Relaxed surfaces of As2Cu19 (P-3)

Miller indices refer to the conventional cell with roughly a = 6.8 Å, c = 6.3 Å. A slab's termination, or an adsorbate's site, needn't be the most stable one. Unless it was free, the lattice is the bulk crystal's, which may come from another functional.

A (0001) slab (4 As and 38 Cu atoms), relaxed in r2SCAN:
42
Lattice="6.7817 0 0 -3.3908 5.8731 0 0 0 24.6558" pbc="T T F"
As 3.391 1.958 6.955
Cu 1.436 0.279 7.164
Cu 5.822 1.104 7.164
Cu 0.965 2.812 7.167
Cu -1.438 3.631 7.167
Cu 2.914 4.49 7.164
Cu 0.473 5.303 7.167
Cu 0 0 9.185
Cu 4.361 0.872 9.199
Cu 1.966 1.661 9.199
Cu -0.462 2.498 9.187
Cu 3.846 3.341 9.199
Cu 1.458 4.223 9.187
Cu -0.996 5.024 9.187
Cu 2.896 0.56 11.253
Cu 0.496 1.355 11.263
Cu 4.849 2.228 11.253
Cu 2.428 3.085 11.253
As 0 3.915 11.307
Cu -2.465 4.766 11.263
Cu 1.97 5.625 11.263
As 3.391 1.958 13.349
Cu 1.421 0.248 13.393
Cu 5.856 1.107 13.393
Cu 0.963 2.788 13.403
Cu -1.458 3.645 13.403
Cu 2.895 4.518 13.393
Cu 0.495 5.313 13.403
Cu 0 0 15.47
Cu 4.387 0.849 15.469
Cu 1.933 1.65 15.469
Cu -0.455 2.532 15.457
Cu 3.853 3.375 15.469
Cu 1.425 4.213 15.457
Cu -0.97 5.001 15.457
Cu 2.918 0.57 17.489
Cu 0.477 1.383 17.492
Cu 4.829 2.242 17.489
Cu 2.426 3.061 17.489
Cu -2.431 4.769 17.492
Cu 1.955 5.594 17.492
As 0 3.915 17.7

A (12-31) slab (10 As and 95 Cu atoms), relaxed in r2SCAN:
105
Lattice="9.2469 0 0 -3.1875 12.9355 0 0 0 22.5858" pbc="T T F"
As 7.762 0.412 6.96
As 5.711 9.066 6.979
Cu 1.068 1.038 7.134
Cu 3.528 1.681 7.102
Cu 6.024 2.294 7.142
Cu 1.763 3.493 7.138
Cu 4.288 4.117 7.1
Cu 2.493 5.966 7.146
Cu 4.973 6.562 7.113
Cu 3.894 10.883 7.127
Cu -2.829 11.531 7.14
Cu -0.361 12.115 7.149
Cu 2.134 12.714 7.134
Cu -0.712 2.897 7.175
Cu 6.752 4.732 7.19
Cu -0.009 5.34 7.162
Cu -1.746 7.186 7.169
Cu 0.73 7.794 7.178
Cu 3.187 8.415 7.154
Cu -1.046 9.668 7.162
Cu 1.414 10.254 7.167
As 3.944 0.237 9.221
Cu 6.46 0.841 9.22
Cu 8.888 1.411 9.202
Cu 2.086 2.028 9.209
Cu 4.644 2.7 9.207
Cu 7.087 3.29 9.212
Cu 0.336 3.869 9.202
Cu 5.338 5.168 9.188
Cu -1.415 5.774 9.181
Cu 1.067 6.386 9.217
Cu 3.565 7.011 9.206
Cu 6.035 7.606 9.157
Cu -0.66 8.216 9.202
Cu 1.797 8.824 9.2
Cu 4.282 9.464 9.179
Cu 6.743 10.076 9.187
Cu 0.008 10.658 9.202
Cu 2.517 11.268 9.215
Cu 4.982 11.932 9.215
Cu -1.793 12.505 9.219
As 2.828 4.493 9.291
Cu 4.622 8.002 11.24
Cu 2.871 9.878 11.224
Cu 0 0 11.293
Cu 2.461 0.61 11.304
Cu 5.011 1.265 11.294
Cu 7.486 1.841 11.302
Cu 0.726 2.404 11.308
Cu 5.661 3.683 11.31
As -1.046 4.333 11.288
Cu 1.438 4.933 11.346
Cu 3.935 5.544 11.317
Cu 6.37 6.143 11.271
Cu -0.311 6.792 11.315
Cu 2.124 7.392 11.269
As 7.105 8.602 11.298
Cu 0.399 9.252 11.275
Cu 5.334 10.531 11.278
Cu -1.426 11.095 11.283
Cu 1.049 11.67 11.291
Cu 3.599 12.325 11.282
Cu 3.188 3.057 11.362
As 3.232 8.443 13.295
Cu 7.853 0.431 13.366
Cu 1.077 1.004 13.371
Cu 3.542 1.668 13.371
Cu 6.052 2.277 13.384
Cu -0.684 2.86 13.398
Cu 1.778 3.472 13.407
Cu 4.263 4.111 13.386
Cu 6.719 4.72 13.384
Cu 0.025 5.33 13.429
Cu 2.495 5.925 13.379
Cu 4.992 6.55 13.369
Cu 7.475 7.161 13.405
Cu 0.721 7.767 13.398
Cu 5.723 9.066 13.384
Cu -1.027 9.645 13.374
Cu 1.415 10.236 13.378
Cu 3.973 10.908 13.377
Cu -2.829 11.525 13.384
Cu -0.401 12.094 13.366
As 2.116 12.699 13.365
Cu 6.421 0.82 15.437
Cu 8.888 1.404 15.446
Cu 4.645 2.682 15.419
Cu 7.106 3.268 15.424
Cu 2.872 4.521 15.431
Cu 5.33 5.142 15.408
Cu 7.806 5.75 15.417
Cu 3.567 6.969 15.439
Cu 6.068 7.596 15.424
Cu -0.693 8.204 15.396
Cu 4.296 9.442 15.448
Cu 6.772 10.038 15.411
Cu 0.036 10.642 15.444
Cu 3.926 0.222 15.452
Cu 2.165 2.053 15.459
Cu 1.086 6.374 15.473
Cu 1.771 8.818 15.485
Cu 2.532 11.255 15.484
Cu 4.991 11.898 15.452
As 0.348 3.869 15.607
As -1.702 12.524 15.625

A (10-10) slab (4 As and 38 Cu atoms), relaxed in r2SCAN:
42
Lattice="6.2859 0 0 0 6.7817 0 0 0 25.5897" pbc="T T F"
Cu 4.224 2.37 7.312
Cu 0.028 3.822 7.522
Cu 2.104 5.267 7.753
As 4.158 6.729 7.825
Cu 0.016 1.452 8.254
Cu 2.08 2.916 8.503
Cu 4.194 4.342 8.726
Cu 6.277 5.837 8.953
Cu 2.112 0.519 9.191
Cu 4.184 1.963 9.66
Cu 6.284 3.397 9.903
Cu 2.075 4.833 10.169
Cu 4.225 6.305 10.356
Cu 0.017 0.977 10.695
Cu 2.086 2.45 10.97
Cu 4.189 3.888 11.222
Cu 6.264 5.33 11.504
As 2.13 0.011 11.828
Cu 4.241 1.44 12.093
Cu 0.004 2.923 12.362
Cu 2.051 4.35 12.685
Cu 4.235 5.823 12.904
Cu 6.282 0.467 13.227
Cu 2.045 1.951 13.497
As 4.156 3.38 13.762
Cu 0.022 4.842 14.086
Cu 2.097 6.284 14.367
Cu 4.2 0.941 14.619
Cu 6.269 2.414 14.894
Cu 2.061 3.867 15.234
Cu 4.211 5.339 15.421
Cu 0.002 6.776 15.687
Cu 2.102 1.428 15.93
Cu 4.174 2.872 16.399
Cu 0.009 4.336 16.637
Cu 2.092 5.83 16.864
Cu 4.206 0.475 17.086
Cu 6.27 1.939 17.336
As 2.128 3.443 17.765
Cu 4.182 4.905 17.836
Cu 6.258 6.351 18.068
Cu 2.062 1.021 18.278

A (01-11) slab (6 As and 57 Cu atoms), relaxed in r2SCAN with the first 24 atoms held:
63
Lattice="6.7817 0 0 -3.3908 8.6027 0 0 0 27.0009" pbc="T T F"
As 3.391 1.711 11.335
Cu 0 4.593 11.348
As 3.391 7.475 11.361
Cu 5.823 1.186 11.98
Cu 2.397 4.029 11.977
Cu -0.938 6.867 11.971
Cu 1.455 0.598 12.609
Cu 4.851 3.477 12.568
Cu 1.42 6.298 12.58
Cu 0.467 2.874 13.162
Cu 3.888 5.712 13.165
Cu 0.481 8.591 13.22
Cu 2.924 2.302 13.826
Cu -0.481 5.188 13.768
Cu 2.894 8.068 13.822
Cu 5.321 1.7 14.419
Cu 1.936 4.578 14.378
Cu -1.42 7.481 14.408
Cu 0.993 1.148 15.01
Cu 4.349 3.991 15.007
Cu 0.938 6.912 15.017
Cu 3.391 0.583 15.639
As 3.391 6.304 15.626
As 0 3.465 15.653
As 3.488 2.903 7.171
Cu 5.806 2.361 7.809
Cu 2.468 5.089 7.834
Cu -0.988 7.998 7.865
Cu 1.48 1.79 8.266
Cu 4.874 4.623 8.339
Cu 1.449 7.364 8.342
Cu 3.902 1.078 8.778
Cu 3.868 6.858 8.84
Cu 0.486 4.033 8.923
Cu 6.352 0.56 9.361
Cu -0.475 6.273 9.487
Cu 2.917 3.43 9.581
Cu 5.365 2.885 10.139
Cu 1.912 5.712 10.135
Cu -1.468 8.596 10.125
Cu 0.921 2.309 10.716
Cu 4.382 5.169 10.739
Cu 0.961 8.034 10.699
Cu 5.792 0.014 16.251
Cu 2.451 2.854 16.264
Cu -0.946 5.765 16.292
Cu 4.81 2.284 16.852
Cu 1.444 5.195 16.858
Cu -1.911 8.084 16.856
Cu 0.481 1.76 17.431
Cu 3.86 4.574 17.453
Cu 0.464 7.517 17.516
Cu 2.902 1.163 18.077
Cu 2.905 6.972 18.133
Cu -0.496 4.118 18.235
Cu 5.281 0.596 18.649
Cu -1.452 6.413 18.673
Cu 1.912 3.402 18.786
Cu 0.919 0.087 19.179
Cu 4.348 2.89 19.214
Cu 1.022 5.799 19.164
Cu 3.393 5.179 19.677
As -0.116 2.27 19.83
